Relaxed structures: R-3 YI3(0001) on Cmcm Al2TiO5(011)

2 cells of YI3(0001) on 2 of Al2TiO5(011), with [1-210] along [100]; the film is strained by +3.2% and −4.4% in the plane and +0.7% along its normal. The learned potential PET-MAD placed the film on the substrate, for up to three pairs of terminations. DFT then relaxed up to 6 Å on each side of the interface, with the rest of the substrate held and the rest of the film rigid, and the same atoms of each slab alone.

The interface (48 Al, 36 I, 120 O, 24 Ti and 12 Y atoms), relaxed in r2SCAN+rVV10:
240
Lattice="7.1802 0 0 0 13.4145 0 0 0 53.76" pbc="T T F"
O 1.794 4.045 6.775
O 5.385 4.045 6.775
O 3.587 6.418 7.117
O 7.177 6.418 7.117
Ti 3.589 4.654 7.275
Ti 7.179 4.654 7.275
Al 1.795 2.239 7.504
Al 5.385 2.239 7.504
O 0 2.455 7.522
O 3.59 2.455 7.522
O 1.794 0.435 7.69
O 5.384 0.435 7.69
Al 3.589 7.832 8.191
Al 7.179 7.832 8.191
O 3.589 9.707 8.242
O 7.179 9.707 8.242
O 1.793 8.042 8.47
O 5.383 8.042 8.47
Al 1.794 9.977 8.79
Al 5.384 9.977 8.79
O 3.589 4.511 9.059
O 7.179 4.511 9.059
Ti 1.794 0.113 9.403
Ti 5.384 0.113 9.403
O 1.795 2.381 9.359
O 5.385 2.381 9.359
O 1.794 11.673 9.465
O 5.384 11.673 9.465
Al -0.001 2.61 9.596
Al 3.59 2.61 9.596
O 0 0.663 10.036
O 3.59 0.663 10.036
O 0 7.181 10.049
O 3.59 7.181 10.049
Ti 1.796 7.689 10.587
Ti 5.386 7.689 10.587
O 1.794 9.512 10.584
O 5.384 9.512 10.584
Al 0 5.22 10.721
Al 3.59 5.22 10.721
O 1.795 5.596 10.94
O 5.385 5.596 10.94
O 0 3.41 11.214
O 3.59 3.41 11.214
Al 1.795 11.203 11.352
Al 5.385 11.203 11.352
O 1.794 13.104 11.69
O 5.384 13.104 11.69
O 0 11.371 11.763
O 3.59 11.371 11.763
Al 3.589 13.339 12.093
Al 7.179 13.339 12.093
O 1.795 7.673 12.381
O 5.385 7.673 12.381
O 0 5.478 12.653
O 3.59 5.478 12.653
Al 1.795 5.852 12.898
Al 5.385 5.852 12.898
O 0 1.543 12.978
O 3.59 1.543 12.978
Ti 0 3.376 13.028
Ti 3.59 3.376 13.028
O 1.795 10.405 13.36
O 5.385 10.405 13.36
O 1.795 3.897 13.567
O 5.385 3.897 13.567
Ti 0 10.926 13.899
Ti 3.59 10.926 13.899
O 0 12.759 13.949
O 3.59 12.759 13.949
Al 1.795 8.45 14.029
Al 5.385 8.45 14.029
O 0 8.825 14.274
O 3.59 8.825 14.274
O 1.795 6.629 14.546
O 5.385 6.629 14.546
Al 0 0.966 14.781
Al 3.59 0.966 14.781
O 0 2.931 15.116
O 3.59 2.931 15.116
O 1.795 1.199 15.163
O 5.385 1.199 15.163
Al 1.795 3.164 15.498
Al 5.385 3.164 15.498
O 0 10.915 15.733
O 3.59 10.915 15.733
O 1.795 8.72 16.004
O 5.385 8.72 16.004
Al 0 9.095 16.25
Al 3.59 9.095 16.25
O 1.795 4.785 16.33
O 5.385 4.785 16.33
Ti 1.795 6.619 16.38
Ti 5.385 6.619 16.38
O 0 0.233 16.712
O 3.59 0.233 16.712
O 0 7.14 16.919
O 3.59 7.14 16.919
Ti 1.795 0.754 17.251
Ti 5.385 0.754 17.251
O 1.795 2.587 17.301
O 5.385 2.587 17.301
Al 0 11.693 17.381
Al 3.59 11.693 17.381
O 1.795 12.067 17.626
O 5.385 12.067 17.626
O 0 9.872 17.898
O 3.59 9.872 17.898
Al 1.795 4.209 18.133
Al 5.385 4.209 18.133
O 0 4.442 18.515
O 3.59 4.442 18.515
O 1.795 6.174 18.468
O 5.385 6.174 18.468
Al 0 6.407 18.85
Al 3.59 6.407 18.85
O 1.795 0.744 19.085
O 5.385 0.744 19.085
O 0 11.963 19.356
O 3.59 11.963 19.356
Al 1.795 12.337 19.602
Al 5.385 12.337 19.602
O 0 8.028 19.682
O 3.59 8.028 19.682
Ti 0 9.861 19.731
Ti 3.59 9.861 19.731
O 1.795 3.476 20.064
O 5.385 3.476 20.064
O 1.795 10.383 20.27
O 5.385 10.383 20.27
Ti 0 3.997 20.603
Ti 3.59 3.997 20.603
Al 1.795 1.521 20.733
Al 5.385 1.521 20.733
O 0 5.83 20.653
O 3.59 5.83 20.653
O 0 1.895 20.978
O 3.59 1.895 20.978
O 1.797 13.108 21.241
O 5.384 13.108 21.241
Al 0 7.448 21.539
Al 3.59 7.449 21.539
O 1.794 7.681 21.943
O 5.385 7.681 21.942
O 0 9.413 21.874
O 3.59 9.411 21.872
Al 1.796 9.581 22.288
Al 5.385 9.581 22.288
O 3.592 3.968 22.425
O 7.178 3.974 22.423
O 1.795 1.776 22.691
O 5.386 1.775 22.69
Al 0 2.162 22.909
Al 3.591 2.161 22.92
O 1.802 11.269 23.046
O 5.38 11.269 23.046
Ti 1.799 13.101 23.041
Ti 5.383 13.101 23.041
O 0.001 0.184 23.576
O 3.591 0.198 23.587
O -0.001 6.716 23.607
O 3.59 6.719 23.605
Al 3.591 4.76 24.048
Al 7.178 4.761 24.055
Ti 1.795 7.258 24.244
Ti 5.384 7.257 24.247
O 1.798 9.113 24.174
O 5.384 9.113 24.174
O 1.8 5.006 24.279
O 5.378 5.01 24.286
O 3.593 2.865 24.584
O 7.175 2.861 24.565
Al 1.801 10.806 24.843
Al 5.383 10.806 24.843
O 1.799 12.738 25.153
O 5.384 12.737 25.154
O 0.002 11.069 25.387
O 3.591 11.072 25.402
Al 0.002 12.942 25.424
Al 3.592 12.954 25.447
O 1.794 6.95 25.966
O 5.382 6.955 25.969
O 0 4.928 26.068
O 3.589 4.924 26.12
Al 1.793 5.136 26.133
Al 5.386 5.141 26.145
Ti 3.592 2.72 26.378
Ti 7.178 2.703 26.352
O 0.004 0.939 26.48
O 3.596 0.955 26.521
O 1.777 3.333 26.809
O 5.396 3.336 26.823
I 3.371 8.191 29.279
I 6.957 10.146 29.29
I 6.914 5.747 29.492
I 3.32 12.58 29.466
I 6.91 1.48 29.648
I 3.342 3.516 29.68
Y 5.743 8.033 31.105
Y 2.17 10.311 31.098
Y 2.191 1.256 31.342
Y 5.8 3.653 31.412
I 0.989 8.165 32.893
I 4.585 10.181 32.896
I 4.593 5.922 32.983
I 0.996 12.436 32.954
I 4.602 1.435 33.127
I 1.048 3.465 33.131
I 3.513 3.696 36.438
I 7.109 5.705 36.432
I 7.103 10.403 36.438
I 3.518 12.412 36.432
I 7.086 1.337 36.48
I 3.495 8.044 36.48
Y 5.924 3.538 38.206
Y 2.329 5.856 38.224
Y 2.334 10.245 38.206
Y 5.919 12.564 38.224
I 4.758 1.351 39.952
I 1.144 3.689 39.998
I 4.741 5.7 39.991
I 1.168 8.058 39.952
I 4.734 10.396 39.998
I 1.15 12.408 39.991
I 0.035 1.228 43.409
I 0.023 5.933 43.419
I 3.625 7.935 43.409
I 3.613 12.64 43.419
I 3.624 3.577 43.47
I 0.034 10.284 43.47
Y 2.438 1.397 45.194
Y 2.44 5.772 45.187
Y 6.028 8.104 45.194
Y 6.03 12.479 45.187
I 1.261 3.588 46.92
I 4.852 10.295 46.92
I 4.853 1.222 46.972
I 4.85 5.942 46.968
I 1.263 7.929 46.972
I 1.26 12.649 46.968

The strained slab of R-3 YI3(0001) alone (36 I and 12 Y atoms), relaxed in r2SCAN+rVV10:
48
Lattice="7.1802 0 0 0 13.4145 0 0 0 30.72" pbc="T T F"
I 6.965 1.462 6.604
I 3.38 3.458 6.6
I 3.375 8.17 6.606
I 6.971 10.166 6.603
I 6.97 5.812 6.655
I 3.38 12.52 6.653
Y 2.203 1.295 8.373
Y 5.79 3.626 8.385
Y 5.793 8.002 8.376
Y 2.2 10.334 8.385
I 4.618 5.817 10.113
I 1.025 12.528 10.109
I 4.609 1.463 10.161
I 1.023 3.458 10.154
I 1.018 8.174 10.165
I 4.614 10.168 10.155
I 7.077 1.343 13.627
I 3.505 3.703 13.585
I 7.1 5.711 13.58
I 3.487 8.05 13.627
I 7.095 10.41 13.585
I 3.51 12.418 13.58
Y 5.916 3.544 15.354
Y 2.32 5.863 15.372
Y 2.326 10.251 15.354
Y 5.91 12.57 15.372
I 4.75 1.357 17.1
I 1.136 3.696 17.146
I 4.732 5.707 17.139
I 1.159 8.065 17.1
I 4.726 10.403 17.146
I 1.142 12.414 17.139
I 0.027 1.235 20.556
I 3.616 3.584 20.617
I 0.015 5.94 20.567
I 3.617 7.942 20.556
I 0.025 10.291 20.617
I 3.605 12.647 20.567
Y 2.43 1.404 22.342
Y 2.432 5.778 22.334
Y 6.02 8.111 22.342
Y 6.022 12.486 22.334
I 4.845 1.228 24.12
I 1.253 3.594 24.067
I 4.841 5.948 24.116
I 1.254 7.936 24.12
I 4.843 10.301 24.067
I 1.251 12.656 24.116
